Relaxed structures: Im-3m W(110) on P63/mmc Os(10-10)

7 cells of W(110) on 4 of Os(10-10), with [1-13] along [1-21-3]; the film is strained by −1.3% and −3.4% in the plane and +1.9% along its normal. The learned potential PET-MAD placed the film on the substrate, for up to three pairs of terminations. DFT then relaxed up to 6 Å on each side of the interface, with the rest of the substrate held and the rest of the film rigid, and the same atoms of each slab alone.

The interface (Os40W42), relaxed in r2SCAN+rVV10:
82
Lattice="2.7285 4.3148 0 -8.1854 4.3148 0 0 0 38.4" pbc="T T F"
Os -5.453 3.238 7.462
Os -2.724 3.238 7.462
Os 0.004 3.238 7.462
Os -5.453 7.552 7.462
Os -1.361 1.079 8.124
Os -6.818 5.394 8.124
Os -4.09 5.394 8.124
Os -1.361 5.394 8.124
Os -4.091 3.235 9.684
Os -1.363 3.235 9.684
Os 1.366 3.235 9.684
Os -4.091 7.55 9.684
Os 0.001 1.079 10.47
Os -5.456 5.394 10.47
Os -2.728 5.394 10.47
Os 0.001 5.394 10.47
Os -5.457 3.236 12.072
Os -2.728 3.236 12.072
Os 0 3.236 12.072
Os -5.457 7.551 12.072
Os -1.364 1.078 12.84
Os -6.816 5.386 12.84
Os -1.369 5.401 12.84
Os -4.093 5.393 12.852
Os -1.372 3.243 14.433
Os 1.371 3.229 14.433
Os -4.085 3.245 14.467
Os -4.101 7.541 14.467
Os -0.006 1.075 15.161
Os -5.468 5.383 15.218
Os -2.718 5.403 15.219
Os 0.006 5.397 15.161
Os -0.001 3.235 16.711
Os -5.458 3.235 16.814
Os -2.726 3.254 16.825
Os -5.46 7.532 16.825
Os -1.365 1.078 17.497
Os -6.894 5.343 17.511
Os -4.093 5.392 17.548
Os -1.293 5.444 17.512
W -0.002 3.232 19.407
W -4.305 3.785 19.566
W -3.884 6.995 19.567
W -2.366 1.999 19.69
W 2.363 4.467 19.689
W -2.013 5.01 19.785
W -6.175 5.77 19.786
W -0.191 1.706 21.935
W -6.416 4.155 21.95
W 0.187 4.759 21.935
W -1.772 6.625 21.949
W -2.148 3.519 21.96
W -4.094 5.39 21.964
W -6.041 7.261 21.96
W -2.341 1.999 24.22
W -0.002 3.232 24.224
W -4.288 3.843 24.231
W 2.337 4.465 24.22
W -1.951 5.082 24.226
W -6.238 5.698 24.226
W -3.901 6.936 24.231
W -0.197 1.691 26.497
W -2.146 3.54 26.497
W -6.433 4.157 26.497
W 0.193 4.773 26.497
W -4.095 5.389 26.497
W -1.756 6.622 26.497
W -6.043 7.239 26.497
W -2.341 1.998 28.762
W -0.003 3.231 28.762
W -4.29 3.848 28.762
W 2.336 4.464 28.762
W -1.952 5.08 28.762
W -6.239 5.697 28.762
W -3.901 6.93 28.762
W -0.2 1.689 30.959
W -2.149 3.539 30.959
W -6.436 4.155 30.959
W 0.19 4.771 30.959
W -4.098 5.388 30.959
W -1.759 6.621 30.959
W -6.046 7.237 30.959

The strained slab of Im-3m W(110) alone (W42), relaxed in r2SCAN+rVV10:
42
Lattice="2.7285 4.3148 0 -8.1854 4.3148 0 0 0 25.6" pbc="T T F"
W -2.341 2 7.17
W -0.002 3.233 7.17
W -4.29 3.849 7.17
W 2.337 4.466 7.17
W -1.951 5.082 7.17
W -6.239 5.698 7.17
W -3.9 6.931 7.17
W -0.197 1.693 9.382
W -2.146 3.542 9.382
W -6.434 4.158 9.382
W 0.193 4.775 9.382
W -4.095 5.391 9.382
W -1.756 6.624 9.382
W -6.044 7.24 9.382
W -2.341 2.002 11.674
W -0.002 3.234 11.674
W -4.29 3.851 11.674
W 2.337 4.467 11.674
W -1.951 5.083 11.674
W -6.239 5.7 11.674
W -3.9 6.933 11.674
W -0.196 1.694 13.939
W -2.145 3.543 13.939
W -6.433 4.159 13.939
W 0.193 4.776 13.939
W -4.094 5.392 13.939
W -1.756 6.625 13.939
W -6.043 7.241 13.939
W -2.341 2.001 16.205
W -0.003 3.234 16.205
W -4.29 3.85 16.205
W 2.336 4.467 16.205
W -1.951 5.083 16.205
W -6.239 5.699 16.205
W -3.9 6.932 16.205
W -0.2 1.692 18.402
W -2.148 3.541 18.402
W -6.436 4.158 18.402
W 0.19 4.774 18.402
W -4.097 5.39 18.402
W -1.759 6.623 18.402
W -6.046 7.24 18.402
